Relaxed structures from a DFT study of the Σ5 (210)[001] symmetric tilt grain boundary in diamond-cubic Si

They can include metastable forms and reference structures, such as a clean host or a free molecule. Learned potentials proposed many of the starting structures, and made any amorphous part.

One form of the boundary (Si48), relaxed in r2SCAN:
{"group": "C222_1", "cell": {"a": 5.444, "b": 12.174, "c": 29.277}, "sites": [["Si", "4a", 0.071, 0, 0], ["Si", "4b", 0, 0.2363, 0.75], ["Si", "8c", 0.0692, 0.2028, 0.1618], ["Si", "8c", 0.0702, 0.402, 0.9151], ["Si", "8c", 0.0751, 0.3015, 0.0399], ["Si", "8c", 0.0776, 0.0993, 0.8746], ["Si", "8c", 0.0874, 0.4956, 0.2121], ["Si", "8c", 0.1674, 0.1504, 0.276], ["Si", "8c", 0.1735, 0.451, 0.6491], ["Si", "8c", 0.1761, 0.0496, 0.563], ["Si", "8c", 0.1777, 0.3518, 0.5221], ["Si", "8c", 0.1786, 0.1523, 0.6864], ["Si", "8c", 0.1807, 0.2512, 0.3992]]}

The boundary's supercell (Si144), relaxed in r2SCAN:
144
Lattice="8.1664 6.0868 0 -8.1664 6.0868 0 0 0 29.2771" pbc="T T T"
Si -3.688 4.283 0.515
Si 1.756 4.283 0.516
Si -0.966 10.37 0.515
Si -5.057 6.087 1.162
Si 0.387 6.088 1.162
Si 5.831 6.087 1.162
Si -0.966 1.804 1.809
Si -3.688 7.891 1.809
Si 1.756 7.891 1.809
Si -2.312 3.672 2.329
Si 3.133 3.672 2.328
Si 0.41 9.759 2.329
Si -6.402 5.485 3.006
Si -0.957 5.485 3.006
Si 4.487 5.484 3.006
Si 0.384 1.195 3.648
Si -2.338 7.282 3.648
Si 3.106 7.282 3.648
Si -3.705 3.06 4.113
Si 1.739 3.06 4.113
Si -0.983 9.147 4.113
Si -5.021 4.881 4.832
Si 0.424 4.88 4.832
Si 5.868 4.88 4.832
Si -3.666 6.687 5.529
Si 1.778 6.687 5.528
Si 7.222 6.686 5.529
Si -2.344 2.471 5.9
Si 3.1 2.472 5.9
Si 0.378 8.558 5.899
Si -0.971 4.235 6.618
Si 4.474 4.236 6.618
Si 1.751 10.322 6.619
Si -7.69 6.036 7.374
Si -2.246 6.036 7.373
Si 3.197 6.036 7.373
Si 1.812 1.834 7.722
Si -0.91 7.92 7.721
Si 4.533 7.919 7.721
Si 0 3.213 8.482
Si -2.721 9.3 8.481
Si 2.722 9.3 8.481
Si -1.811 1.834 9.241
Si -4.531 7.919 9.241
Si 0.912 7.919 9.242
Si -3.196 6.035 9.589
Si 2.248 6.035 9.59
Si 7.691 6.036 9.589
Si -4.472 4.235 10.344
Si 0.973 4.235 10.345
Si -1.75 10.322 10.344
Si -3.099 2.471 11.063
Si 2.346 2.471 11.063
Si -0.377 8.558 11.063
Si -7.221 6.686 11.433
Si -1.776 6.686 11.434
Si 3.668 6.686 11.435
Si -5.867 4.879 12.13
Si -0.422 4.879 12.13
Si 5.022 4.879 12.131
Si -1.738 3.059 12.85
Si 3.707 3.059 12.85
Si 0.984 9.146 12.85
Si -0.383 1.194 13.314
Si -3.105 7.28 13.314
Si 2.339 7.281 13.315
Si -4.486 5.484 13.957
Si 0.958 5.484 13.957
Si 6.403 5.484 13.957
Si -3.132 3.671 14.634
Si 2.312 3.671 14.634
Si -0.41 9.758 14.634
Si 0.966 1.803 15.154
Si -1.756 7.89 15.154
Si 3.688 7.89 15.154
Si -5.831 6.087 15.8
Si -0.387 6.086 15.801
Si 5.057 6.086 15.8
Si -1.756 4.282 16.447
Si 3.688 4.283 16.447
Si 0.966 10.37 16.448
Si -0.41 2.415 16.967
Si -3.133 8.502 16.967
Si 2.312 8.502 16.967
Si -4.487 6.689 17.644
Si 0.957 6.689 17.645
Si 6.402 6.689 17.645
Si -3.106 4.892 18.286
Si 2.338 4.892 18.287
Si -0.384 10.979 18.287
Si 0.983 3.027 18.751
Si -1.739 9.114 18.751
Si 3.705 9.114 18.751
Si -5.868 7.294 19.471
Si -0.424 7.294 19.47
Si 5.021 7.293 19.471
Si -7.222 5.488 20.168
Si -1.778 5.487 20.167
Si 3.666 5.487 20.167
Si -0.378 3.615 20.538
Si -3.1 9.701 20.538
Si 2.344 9.702 20.538
Si -1.751 1.851 21.257
Si -4.474 7.938 21.257
Si 0.971 7.938 21.257
Si -3.197 6.138 22.011
Si 2.246 6.138 22.011
Si 7.69 6.137 22.012
Si -4.533 4.254 22.36
Si 0.91 4.254 22.36
Si -1.812 10.34 22.36
Si -2.722 2.874 23.12
Si 2.721 2.874 23.119
Si 0 8.96 23.12
Si -0.912 4.254 23.88
Si 4.531 4.254 23.88
Si 1.811 10.34 23.88
Si -7.691 6.138 24.227
Si -2.248 6.138 24.229
Si 3.196 6.139 24.228
Si 1.75 1.852 24.983
Si -0.973 7.939 24.983
Si 4.472 7.939 24.982
Si 0.377 3.616 25.702
Si -2.346 9.703 25.701
Si 3.099 9.702 25.702
Si -3.668 5.488 26.073
Si 1.776 5.488 26.073
Si 7.221 5.488 26.072
Si -5.022 7.294 26.769
Si 0.422 7.294 26.769
Si 5.867 7.294 26.769
Si -0.984 3.028 27.489
Si -3.707 9.115 27.489
Si 1.738 9.114 27.489
Si -2.339 4.893 27.953
Si 3.105 4.893 27.953
Si 0.383 10.98 27.952
Si -6.403 6.69 28.595
Si -0.958 6.69 28.596
Si 4.486 6.69 28.595
Si 0.41 2.416 29.273
Si -2.312 8.503 29.273
Si 3.132 8.503 29.273

The cleaved cell (Si48), relaxed in r2SCAN with forces of up to 0.11 eV/Å left:
48
Lattice="5.4442 0 0 -2.7221 6.0868 0 0 0 42.2771" pbc="T T F"
Si 4.192 2.355 6.951
Si 4.578 0.205 7.769
Si 0.727 4.05 7.977
Si 2.39 2.446 8.55
Si 1.012 0.543 9.168
Si -0.406 4.808 9.883
Si 3.638 3.001 10.484
Si -0.384 1.191 11.013
Si 0.984 5.455 11.672
Si 2.311 3.625 12.325
Si 0.95 1.782 12.871
Si -0.387 6.062 13.499
Si -1.748 4.246 14.136
Si -0.413 2.387 14.688
Si 3.671 0.575 15.352
Si 2.338 4.863 15.978
Si 0.984 3.001 16.465
Si 2.297 1.178 17.183
Si -1.783 5.46 17.871
Si -0.38 3.591 18.248
Si 3.691 1.826 18.968
Si 4.965 0.024 19.722
Si 0.907 4.229 20.07
Si 2.718 2.848 20.829
Si -0.916 4.23 21.589
Si 0.469 0.024 21.942
Si 1.746 1.825 22.69
Si 0.373 3.591 23.409
Si 1.775 5.459 23.796
Si 3.136 1.179 24.478
Si -0.991 2.999 25.189
Si 3.103 4.859 25.687
Si 1.763 0.577 26.311
Si 0.396 2.389 26.971
Si 1.744 4.238 27.529
Si 0.394 6.059 28.151
Si 4.484 1.789 28.794
Si 3.106 3.62 29.365
Si -0.98 5.445 29.962
Si 0.411 1.186 30.614
Si 1.768 3.021 31.233
Si 0.347 4.822 31.797
Si 4.469 0.543 32.401
Si 3.159 2.37 33.089
Si -0.902 4.262 33.727
Si -2.563 5.869 34.305
Si 1.283 2.026 34.495
Si 0.903 4.17 35.326

The cleaved cell (Si48), relaxed in r2SCAN with forces of up to 0.11 eV/Å left:
48
Lattice="5.4442 0 0 -2.7221 6.0868 0 0 0 42.2771" pbc="T T F"
Si -0.178 3.217 7.073
Si 1.212 1.374 7.4
Si 3.552 1.776 7.985
Si 2.271 6.078 8.448
Si 0.976 4.127 8.979
Si 2.339 2.447 9.87
Si 0.915 0.606 10.331
Si -0.366 4.876 10.835
Si 3.761 3.071 11.619
Si -0.377 1.21 12.19
Si 0.965 5.476 12.727
Si 2.35 3.683 13.404
Si 1.008 1.821 13.98
Si -0.363 6.081 14.591
Si -1.735 4.288 15.241
Si -0.378 2.431 15.779
Si 3.712 0.607 16.433
Si 2.366 4.899 17.087
Si 1.009 3.039 17.564
Si 2.33 1.214 18.265
Si -1.749 5.499 18.97
Si -0.351 3.627 19.348
Si 3.719 1.861 20.059
Si 4.996 0.063 20.818
Si 0.938 4.266 21.166
Si 2.746 2.881 21.924
Si -0.888 4.264 22.682
Si 0.499 0.059 23.038
Si 1.776 1.86 23.79
Si 0.399 3.626 24.502
Si 1.8 5.493 24.887
Si 3.168 1.213 25.58
Si -0.959 3.038 26.288
Si 3.123 4.893 26.777
Si 1.784 0.605 27.406
Si 0.436 2.426 28.065
Si 1.783 4.28 28.633
Si 0.403 6.085 29.254
Si 4.495 1.816 29.858
Si 3.163 3.663 30.46
Si -0.929 5.487 31.118
Si 0.371 1.197 31.691
Si 1.775 3.014 32.257
Si 0.467 4.834 32.967
Si 4.567 0.64 33.616
Si 2.907 2.254 34.168
Si -1.408 4.491 34.374
Si 0.932 0.55 35.204
